Relaxed surfaces of BiCuS2 (Pnma)

Miller indices refer to the conventional cell with roughly a = 6.1 Å, b = 3.9 Å, c = 14.3 Å. A slab's termination, or an adsorbate's site, needn't be the most stable one. Unless it was free, the lattice is the bulk crystal's, which may come from another functional.

A (001) slab (4 Bi, 4 Cu and 8 S atoms), relaxed in r2SCAN+D4:
16
Lattice="3.8928 0 0 0 6.1844 0 0 0 26.8391" pbc="T T F"
S 0.973 5.361 7.069
Cu 0.973 1.291 7.755
S 2.92 2.25 8.262
Bi 2.92 4.784 8.752
Bi 0.973 1.501 10.789
S 0.973 4.025 11.195
Cu 2.92 4.727 12.255
S 2.92 0.807 12.458
S 2.92 3.899 14.381
Cu 2.92 1.635 14.584
S 0.973 0.933 15.644
Bi 0.973 4.594 16.05
Bi 2.92 1.692 18.087
S 2.92 5.342 18.577
Cu 0.973 4.384 19.084
S 0.973 2.269 19.77

A (013) slab (16 Bi, 16 Cu and 32 S atoms), relaxed in r2SCAN+D4:
64
Lattice="6.1844 0 0 0 18.5244 0 0 0 24.9474" pbc="T T F"
S 0.85 7.687 7.19
S 2.242 16.949 7.19
Bi 1.367 5.308 7.682
Bi 1.726 14.57 7.682
S 2.123 2.015 7.935
Cu 4.977 7.359 7.897
S 0.97 11.277 7.935
Cu 4.3 16.621 7.897
S 3.928 5.41 7.998
S 5.349 14.672 7.998
Bi 4.533 2.503 8.365
Bi 4.743 11.765 8.365
Cu 1.616 9.175 8.713
S 3.895 9.163 8.652
Cu 1.476 18.437 8.713
S 5.381 18.426 8.652
Cu 4.663 5.008 10.134
Cu 4.613 14.27 10.134
S 0.756 5.084 10.278
S 2.336 14.346 10.278
Bi 1.426 2.522 10.65
Bi 1.666 11.784 10.65
S 0.865 8.75 10.873
S 2.227 18.013 10.873
S 4 2.916 11.038
S 5.277 12.178 11.038
Bi 4.51 9.064 11.217
Bi 4.766 18.327 11.217
S 3.888 6.546 11.632
Cu 1.628 6.711 11.592
S 5.389 15.808 11.632
Cu 1.464 15.973 11.592
S 0.795 2.716 13.315
S 2.297 11.978 13.315
Cu 4.72 2.551 13.356
Cu 4.556 11.814 13.356
Bi 1.418 0.198 13.73
Bi 1.674 9.46 13.73
S 0.907 6.346 13.909
S 2.185 15.609 13.909
S 3.957 0.512 14.075
S 5.319 9.774 14.075
Bi 4.518 6.74 14.297
Bi 4.758 16.002 14.297
S 3.848 4.178 14.669
S 5.429 13.441 14.669
Cu 1.571 4.254 14.813
Cu 1.521 13.516 14.813
Cu 4.708 0.088 16.235
Cu 4.568 9.35 16.235
S 0.803 0.099 16.296
S 2.289 9.361 16.296
Bi 1.441 6.759 16.583
Bi 1.651 16.022 16.583
S 0.836 3.852 16.949
S 2.257 13.114 16.949
S 5.215 7.247 17.013
S 4.062 16.51 17.013
Cu 1.885 1.903 17.051
Cu 1.208 11.166 17.051
Bi 4.459 3.954 17.265
Bi 4.818 13.216 17.265
S 3.943 1.575 17.757
S 5.334 10.838 17.757

A (015) slab (20 Bi, 20 Cu and 40 S atoms), relaxed in r2SCAN+D4:
80
Lattice="6.1844 0 0 0 24.1995 0 0 0 24.8443" pbc="T T F"
S 2.14 9.253 7.219
S 0.952 21.353 7.219
S 5.302 7.024 7.47
S 3.974 19.124 7.47
Bi 4.535 9.569 7.834
Bi 4.741 21.669 7.834
Bi 1.732 0.424 7.94
Bi 1.361 12.524 7.94
S 2.241 2.856 7.967
Cu 1.259 7.355 8.004
S 0.851 14.956 7.967
Cu 1.833 19.455 8.004
S 5.354 0.384 8.262
S 3.922 12.484 8.262
Cu 4.274 2.277 8.559
Cu 5.003 14.377 8.559
S 2.18 6.091 9.598
S 0.912 18.19 9.598
S 5.394 3.797 9.746
S 3.883 15.897 9.746
Cu 1.481 3.848 9.843
Cu 1.611 15.948 9.843
Bi 4.729 6.346 9.917
Bi 4.547 18.445 9.917
Bi 1.447 9.219 10.235
Bi 1.646 21.319 10.235
Cu 4.688 11.721 10.285
Cu 4.588 23.821 10.285
S 0.771 11.782 10.457
S 2.321 23.882 10.457
S 4.043 9.433 10.564
S 5.233 21.533 10.564
S 2.211 3.087 11.9
S 0.882 15.186 11.9
S 5.373 0.765 12.086
Cu 1.45 0.937 12.129
S 3.903 12.865 12.086
Cu 1.642 13.037 12.129
Bi 4.742 3.357 12.304
Bi 4.535 15.457 12.304
Bi 1.442 6.036 12.54
Bi 1.65 18.136 12.54
Cu 4.735 8.456 12.716
Cu 4.542 20.556 12.716
S 0.811 8.628 12.758
S 2.281 20.728 12.758
S 3.974 6.307 12.945
S 5.303 18.406 12.945
S 0.951 12.059 14.28
S 2.141 24.159 14.28
S 3.863 9.711 14.387
S 5.413 21.81 14.387
Bi 4.738 0.174 14.609
Cu 1.596 9.772 14.559
Bi 4.539 12.274 14.609
Cu 1.496 21.872 14.559
Bi 1.455 3.048 14.927
Bi 1.637 15.147 14.927
Cu 4.703 5.545 15.001
Cu 4.574 17.645 15.001
S 0.791 5.596 15.098
S 2.301 17.696 15.098
S 4.005 3.303 15.247
S 5.272 15.402 15.247
Cu 1.911 7.116 16.285
Cu 1.182 19.216 16.285
S 0.83 9.009 16.582
S 2.262 21.109 16.582
Cu 4.926 2.038 16.84
Cu 4.351 14.138 16.84
S 3.944 6.537 16.878
Bi 4.453 8.969 16.904
S 5.333 18.637 16.878
Bi 4.824 21.069 16.904
Bi 1.443 11.924 17.01
Bi 1.649 24.024 17.01
S 0.882 2.369 17.374
S 2.21 14.469 17.374
S 4.044 0.14 17.625
S 5.232 12.24 17.625

A (102) slab (12 Bi, 12 Cu and 24 S atoms), relaxed in r2SCAN+D4:
48
Lattice="3.8928 0 0 0 18.9671 0 0 0 27.9813" pbc="T T F"
S 2.92 3.81 7.185
Cu 0.973 2.929 7.785
S 2.92 17.469 7.834
S 2.92 9.738 8.101
Cu 2.92 11.808 8.536
Bi 0.973 15.481 8.463
Bi 2.92 5.704 8.789
S 2.92 13.759 9.319
S 0.973 1.431 9.396
Bi 0.973 9.016 9.793
Bi 2.92 18.666 10.029
S 0.973 5.047 10.462
S 0.973 16.431 10.873
Cu 0.973 2.872 11.171
Cu 2.92 12.392 11.189
S 0.973 11.098 11.32
S 2.92 7.836 11.933
Cu 0.973 6.585 12.118
Cu 2.92 16.052 12.068
S 2.92 2.577 12.408
S 2.92 13.92 12.891
Bi 0.973 0.25 13.318
Bi 2.92 9.903 13.468
S 2.92 17.479 13.86
S 0.973 5.521 14.121
Bi 0.973 13.097 14.514
Bi 2.92 3.783 14.663
S 0.973 9.08 15.09
S 0.973 1.456 15.574
Cu 0.973 6.948 15.914
Cu 2.92 16.415 15.863
S 0.973 15.164 16.048
S 2.92 11.902 16.661
Cu 2.92 1.161 16.81
Cu 0.973 10.608 16.792
S 2.92 6.569 17.108
S 2.92 17.953 17.52
Bi 0.973 4.334 17.952
Bi 2.92 13.984 18.188
S 2.92 2.602 18.585
S 0.973 9.241 18.662
Bi 0.973 17.296 19.192
Cu 0.973 11.192 19.445
Bi 2.92 7.519 19.518
S 0.973 13.262 19.88
S 0.973 5.531 20.147
Cu 2.92 1.104 20.196
S 0.973 0.222 20.796
